Relaxed structures: P21/c MoO2(10-1) on F-43m BeTe(110)

4 cells of MoO2(10-1) on 5 of BeTe(110), with [101] along [001]; the film is strained by +2.5% and +1.4% in the plane and −2.8% along its normal. The learned potential PET-MAD placed the film on the substrate, for up to three pairs of terminations. DFT then relaxed up to 6 Å on each side of the interface, with the rest of the substrate held and the rest of the film rigid, and the same atoms of each slab alone.

The interface (50 Be, 40 Mo, 80 O and 50 Te atoms), relaxed in r2SCAN+rVV10:
220
Lattice="0 5.6448 0 -19.9575 0 0 0 0 44.8" pbc="T T F"
Te -19.952 1.301 6.687
Te -15.961 1.301 6.687
Te -11.969 1.301 6.687
Te -7.978 1.301 6.687
Te -3.986 1.301 6.687
Be -17.957 2.413 7.328
Be -13.965 2.413 7.328
Be -9.974 2.413 7.328
Be -5.982 2.413 7.328
Be -1.99 2.413 7.328
Be -19.955 0.013 8.768
Be -15.964 0.013 8.768
Be -11.972 0.013 8.768
Be -7.981 0.013 8.768
Be -3.989 0.013 8.768
Te -17.959 4.237 8.851
Te -13.968 4.237 8.851
Te -9.976 4.237 8.851
Te -5.985 4.237 8.851
Te -1.993 4.237 8.851
Te -19.956 1.399 10.816
Te -15.964 1.399 10.816
Te -11.973 1.399 10.816
Te -7.981 1.399 10.816
Te -3.99 1.399 10.816
Be -17.96 2.812 10.842
Be -13.968 2.812 10.842
Be -9.977 2.812 10.842
Be -5.985 2.812 10.842
Be -1.994 2.812 10.842
Be -15.966 0 12.812
Be -11.975 0 12.812
Be -7.983 0 12.812
Be -3.991 0 12.812
Be 0 0 12.812
Te -17.962 4.234 12.812
Te -13.97 4.234 12.812
Te -9.979 4.234 12.812
Te -5.987 4.234 12.812
Te -1.996 4.234 12.812
Te -15.966 1.411 14.808
Te -11.975 1.411 14.808
Te -7.983 1.411 14.808
Te -3.991 1.411 14.808
Te 0 1.411 14.808
Be -17.962 2.822 14.808
Be -13.97 2.822 14.808
Be -9.979 2.822 14.808
Be -5.987 2.822 14.808
Be -1.996 2.822 14.808
Be -15.966 0 16.803
Be -11.975 0 16.803
Be -7.983 0 16.803
Be -3.991 0 16.803
Be 0 0 16.803
Te -17.962 4.234 16.803
Te -13.97 4.234 16.803
Te -9.979 4.234 16.803
Te -5.987 4.234 16.803
Te -1.996 4.234 16.803
Te -15.966 1.411 18.799
Te -11.975 1.411 18.799
Te -7.983 1.411 18.799
Te -3.991 1.411 18.799
Te 0 1.411 18.799
Be -17.962 2.822 18.799
Be -13.97 2.822 18.799
Be -9.979 2.822 18.799
Be -5.987 2.822 18.799
Be -1.996 2.822 18.799
Te -17.932 4.235 20.716
Te -2.014 4.258 20.71
Be -19.951 5.558 20.656
Be -4.006 0.003 20.774
Te -13.959 4.213 20.833
Te -5.968 4.226 20.825
Be -15.932 5.639 20.818
Be -11.966 0.026 20.887
Be -7.957 0.035 20.872
Te -9.961 4.236 20.867
Te -0.034 1.427 22.515
Be -17.956 2.68 22.55
Be -1.997 2.79 22.584
Te -3.883 1.392 22.761
Te -16.024 1.35 22.858
Te -11.998 1.427 22.945
Te -7.87 1.48 22.892
Be -14.049 2.78 22.851
Be -9.939 2.805 22.913
Be -5.822 2.86 22.89
Be -0.108 5.403 24.074
Te -18.205 4.141 24.407
Te -1.739 3.921 24.686
Be -3.496 5.63 24.728
Te -14.355 4.268 24.759
Te -9.923 4.272 24.844
Te -5.572 4.402 24.769
Be -7.711 5.621 24.824
Be -16.406 5.631 25.033
Be -12.06 5.579 24.962
O -3.832 2.508 26.114
O -2.998 0.28 26.21
O -7.432 2.773 26.208
O -7.702 0.234 26.33
O -12.156 2.757 26.331
O -17.09 0.218 26.41
O -12.366 0.191 26.431
O -16.802 2.759 26.475
Mo -3.509 4.143 27.064
Mo -18.11 4.096 27.246
Mo -13.276 4.095 27.3
Mo -8.402 4.11 27.281
Mo -17.942 1.679 27.467
Mo -13.097 1.679 27.522
Mo -8.194 1.684 27.535
Mo -3.296 1.566 27.6
O -19.242 0.05 28.022
O -14.341 0.07 28.147
O -9.399 0.086 28.177
O -4.395 0.052 28.236
O -19.331 2.956 28.31
O -4.479 2.968 28.397
O -1.92 4.361 28.415
O -14.381 2.947 28.466
O -9.418 2.957 28.507
O -1.719 1.616 28.556
O -11.899 4.356 28.645
O -6.941 4.351 28.586
O -16.87 4.354 28.669
O -6.826 1.617 28.787
O -16.788 1.628 28.916
O -11.808 1.628 28.862
Mo -0.745 5.616 29.509
Mo -0.811 3.195 29.649
Mo -15.696 5.636 29.64
Mo -10.741 5.634 29.647
Mo -5.802 5.611 29.659
Mo -15.766 3.173 29.822
Mo -10.813 3.175 29.828
Mo -5.847 3.17 29.808
O -19.761 1.531 30.577
O -14.779 1.529 30.674
O -9.81 1.531 30.683
O -4.838 1.538 30.661
O -19.655 4.466 30.738
O -14.653 4.476 30.819
O -9.692 4.478 30.833
O -4.733 4.451 30.84
O -7.213 0.16 30.939
O -2.219 0.158 30.879
O -17.145 0.152 30.971
O -12.184 0.159 30.955
O -2.318 3.07 31.039
O -17.279 3.078 31.137
O -12.322 3.073 31.125
O -7.335 3.074 31.089
Mo -18.295 1.459 31.966
Mo -13.306 1.459 31.966
Mo -8.317 1.459 31.966
Mo -3.327 1.459 31.966
Mo -18.204 4.619 32.137
Mo -13.215 4.619 32.137
Mo -8.225 4.619 32.137
Mo -3.236 4.619 32.137
O -19.197 3.003 33.038
O -14.208 3.003 33.038
O -9.219 3.003 33.038
O -4.229 3.003 33.038
O -19.29 0.263 33.205
O -14.301 0.263 33.205
O -9.311 0.263 33.205
O -4.322 0.263 33.205
O -16.826 1.611 33.291
O -11.836 1.611 33.291
O -6.847 1.611 33.291
O -1.857 1.611 33.291
O -16.701 4.525 33.452
O -11.712 4.525 33.452
O -6.722 4.525 33.452
O -1.733 4.525 33.452
Mo -15.716 2.918 34.317
Mo -10.727 2.918 34.317
Mo -5.737 2.918 34.317
Mo -0.748 2.918 34.317
Mo -15.768 0.422 34.444
Mo -10.779 0.422 34.444
Mo -5.789 0.422 34.444
Mo -0.8 0.422 34.444
O -19.772 4.437 35.43
O -14.782 4.437 35.43
O -9.793 4.437 35.43
O -4.804 4.437 35.43
O -19.698 1.73 35.572
O -14.708 1.73 35.572
O -9.719 1.73 35.572
O -4.729 1.73 35.572
O -17.147 3.075 35.728
O -12.158 3.075 35.728
O -7.168 3.075 35.728
O -2.179 3.075 35.728
O -17.192 0.297 35.895
O -12.203 0.297 35.895
O -7.214 0.297 35.895
O -2.224 0.297 35.895
Mo -18.336 4.439 36.638
Mo -13.347 4.439 36.638
Mo -8.357 4.439 36.638
Mo -3.368 4.439 36.638
Mo -18.273 1.826 36.784
Mo -13.283 1.826 36.784
Mo -8.294 1.826 36.784
Mo -3.304 1.826 36.784
O -18.838 0.264 37.77
O -13.849 0.264 37.77
O -8.859 0.264 37.77
O -3.87 0.264 37.77
O -18.281 3.195 38.094
O -13.292 3.195 38.094
O -8.303 3.195 38.094
O -3.313 3.195 38.094

The strained slab of P21/c MoO2(10-1) alone (40 Mo and 80 O atoms), relaxed in r2SCAN+rVV10:
120
Lattice="0 5.6448 0 -19.9575 0 0 0 0 25.6" pbc="T T F"
O -18.33 2.772 6.778
O -13.34 2.772 6.778
O -8.351 2.772 6.778
O -3.361 2.772 6.778
O -17.441 0.079 7.19
O -12.452 0.079 7.191
O -7.463 0.079 7.19
O -2.474 0.079 7.191
Mo -18.188 4.183 7.997
Mo -13.198 4.183 7.997
Mo -8.209 4.183 7.997
Mo -3.219 4.183 7.997
Mo -18.112 1.542 8.229
Mo -13.123 1.541 8.229
Mo -8.133 1.542 8.229
Mo -3.144 1.542 8.229
O -19.263 0.045 8.917
O -14.273 0.045 8.917
O -9.284 0.045 8.917
O -4.295 0.044 8.916
O -19.279 2.92 9.148
O -14.29 2.919 9.147
O -9.3 2.92 9.147
O -4.312 2.919 9.146
O -16.798 4.258 9.308
O -11.809 4.258 9.309
O -6.819 4.258 9.308
O -1.83 4.258 9.309
O -16.66 1.559 9.422
O -11.671 1.559 9.423
O -6.681 1.559 9.422
O -1.692 1.559 9.423
Mo -15.707 5.572 10.395
Mo -10.718 5.572 10.395
Mo -5.729 5.572 10.395
Mo -0.739 5.572 10.395
Mo -15.739 3.1 10.521
Mo -10.749 3.1 10.522
Mo -5.76 3.1 10.521
Mo -0.771 3.1 10.522
O -19.743 1.477 11.389
O -14.753 1.477 11.388
O -9.764 1.477 11.389
O -4.775 1.477 11.389
O -19.621 4.402 11.565
O -14.632 4.402 11.564
O -9.642 4.402 11.565
O -4.653 4.402 11.565
O -17.136 0.1 11.67
O -12.146 0.1 11.67
O -7.157 0.1 11.67
O -2.167 0.1 11.67
O -17.242 3.006 11.835
O -12.252 3.006 11.835
O -7.263 3.006 11.835
O -2.274 3.006 11.835
Mo -18.25 1.395 12.712
Mo -13.261 1.395 12.712
Mo -8.271 1.395 12.712
Mo -3.282 1.395 12.712
Mo -18.159 4.555 12.883
Mo -13.17 4.555 12.883
Mo -8.18 4.555 12.883
Mo -3.191 4.555 12.883
O -19.152 2.939 13.783
O -14.163 2.939 13.783
O -9.173 2.939 13.783
O -4.184 2.939 13.783
O -19.245 0.199 13.951
O -14.256 0.199 13.951
O -9.266 0.199 13.951
O -4.277 0.199 13.951
O -16.78 1.548 14.037
O -11.791 1.548 14.037
O -6.802 1.548 14.037
O -1.812 1.548 14.037
O -16.656 4.461 14.197
O -11.667 4.461 14.197
O -6.677 4.461 14.197
O -1.688 4.461 14.197
Mo -15.671 2.854 15.063
Mo -10.681 2.854 15.063
Mo -5.692 2.854 15.063
Mo -0.703 2.854 15.063
Mo -15.723 0.359 15.19
Mo -10.734 0.359 15.19
Mo -5.744 0.359 15.19
Mo -0.755 0.359 15.19
O -19.727 4.374 16.176
O -14.737 4.374 16.176
O -9.748 4.374 16.176
O -4.758 4.374 16.176
O -19.652 1.666 16.318
O -14.663 1.666 16.318
O -9.674 1.666 16.318
O -4.684 1.666 16.318
O -17.102 3.011 16.474
O -12.113 3.011 16.474
O -7.123 3.011 16.474
O -2.134 3.011 16.474
O -17.147 0.233 16.641
O -12.158 0.233 16.641
O -7.168 0.233 16.641
O -2.179 0.233 16.641
Mo -18.291 4.375 17.384
Mo -13.302 4.375 17.384
Mo -8.312 4.375 17.384
Mo -3.323 4.375 17.384
Mo -18.228 1.762 17.53
Mo -13.238 1.762 17.53
Mo -8.249 1.762 17.53
Mo -3.259 1.762 17.53
O -18.793 0.201 18.516
O -13.804 0.201 18.516
O -8.814 0.201 18.516
O -3.825 0.201 18.516
O -18.236 3.131 18.84
O -13.247 3.131 18.84
O -8.258 3.131 18.84
O -3.268 3.131 18.84
